Relaxed structures from a DFT study of the reaction CH3* → CH3(g) (desorption of a radical) at a surface Ga atom on otherwise clean GaP(001)-2×4 with mixed dimers

They can include metastable forms and reference structures, such as a clean host or a free molecule. Learned potentials proposed many of the starting structures, and made any amorphous part.

A slab (CGa50H27P50, net moment 1 μB), relaxed in r2SCAN+rVV10 with the first 56 atoms held:
128
Lattice="15.3776 0 0 0 15.3776 0 0 0 25" pbc="T T F"
H 0.835 0 6
H 3.01 0 6
H 6.854 0 6
H 8.524 0 6
H 10.698 0 6
H 14.543 0 6
H 3.01 3.844 6
H 4.679 3.844 6
H 6.854 3.844 6
H 10.698 3.844 6
H 12.368 3.844 6
H 14.543 3.844 6
H 0.835 7.689 6
H 3.01 7.689 6
H 6.854 7.689 6
H 8.524 7.689 6
H 10.698 7.689 6
H 14.543 7.689 6
H 3.01 11.533 6
H 4.679 11.533 6
H 6.854 11.533 6
H 10.698 11.533 6
H 12.368 11.533 6
H 14.543 11.533 6
P 1.922 0 6.929
P 5.767 0 6.929
P 9.611 0 6.929
P 13.455 0 6.929
P 1.922 3.844 6.929
P 5.767 3.844 6.929
P 9.611 3.844 6.929
P 13.455 3.844 6.929
P 1.922 7.689 6.929
P 5.767 7.689 6.929
P 9.611 7.689 6.929
P 13.455 7.689 6.929
P 1.922 11.533 6.929
P 5.767 11.533 6.929
P 9.611 11.533 6.929
P 13.455 11.533 6.929
Ga 1.922 1.922 8.288
Ga 5.767 1.922 8.288
Ga 9.611 1.922 8.288
Ga 13.455 1.922 8.288
Ga 1.922 5.767 8.288
Ga 5.767 5.767 8.288
Ga 9.611 5.767 8.288
Ga 13.455 5.767 8.288
Ga 1.922 9.611 8.288
Ga 5.767 9.611 8.288
Ga 9.611 9.611 8.288
Ga 13.455 9.611 8.288
Ga 1.922 13.455 8.288
Ga 5.767 13.455 8.288
Ga 9.611 13.455 8.288
Ga 13.455 13.455 8.288
P 3.849 1.913 9.616
P 11.561 1.912 9.616
P 7.705 1.975 9.622
P 7.705 5.723 9.602
P 3.852 5.77 9.626
P 11.559 5.773 9.625
P 3.85 9.594 9.622
P 11.561 9.592 9.621
P 7.705 9.66 9.627
P 7.704 13.412 9.599
P 3.849 13.466 9.623
P 11.562 13.47 9.623
P 0.021 1.958 9.73
P 0.021 5.733 9.743
P 0.021 9.64 9.73
P 0.021 13.426 9.739
Ga 3.902 0.008 10.948
Ga 7.735 7.678 10.895
Ga 7.734 15.37 10.882
Ga 11.657 0.01 10.954
Ga 3.908 3.833 10.996
Ga 11.531 3.834 10.99
Ga 7.764 3.864 11.025
Ga 3.912 7.684 10.959
Ga 11.648 7.684 10.962
Ga 3.912 11.527 10.978
Ga 11.527 11.528 10.972
Ga 7.764 11.555 11.019
Ga 0.041 0.009 11.12
Ga 0.042 7.694 11.125
Ga 0.08 3.837 11.207
Ga 0.08 11.526 11.185
P 5.844 7.614 12.237
P 9.67 7.618 12.195
P 5.834 15.338 12.221
P 9.678 15.341 12.182
P 5.854 3.882 12.363
P 9.631 3.886 12.399
P 5.853 11.582 12.354
P 9.631 11.584 12.391
P 2.057 0.039 12.505
P 13.391 3.827 12.529
P 2.062 7.68 12.511
P 13.398 11.514 12.517
P 13.456 0.038 12.552
P 2.091 3.827 12.579
P 13.451 7.68 12.557
P 2.083 11.515 12.568
Ga 3.117 13.498 13.403
Ga 12.381 13.486 13.403
Ga 3.25 1.908 13.53
Ga 12.247 1.918 13.53
Ga 3.197 5.774 13.466
Ga 12.303 5.764 13.465
Ga 3.191 9.564 13.466
Ga 12.304 9.575 13.468
Ga 9.565 1.847 13.6
Ga 5.93 1.862 13.605
Ga 9.684 9.538 13.561
Ga 5.807 9.555 13.566
Ga 5.766 5.811 13.846
Ga 9.734 5.838 13.84
Ga 5.623 13.515 13.797
Ga 9.875 13.538 13.79
Ga 7.746 14.49 14.716
P 7.744 8.92 14.822
P 7.749 1.45 15.101
Ga 7.749 6.458 15.279
C 7.748 6.157 17.227
H 7.736 5.083 17.417
H 6.866 6.604 17.685
H 8.64 6.584 17.686
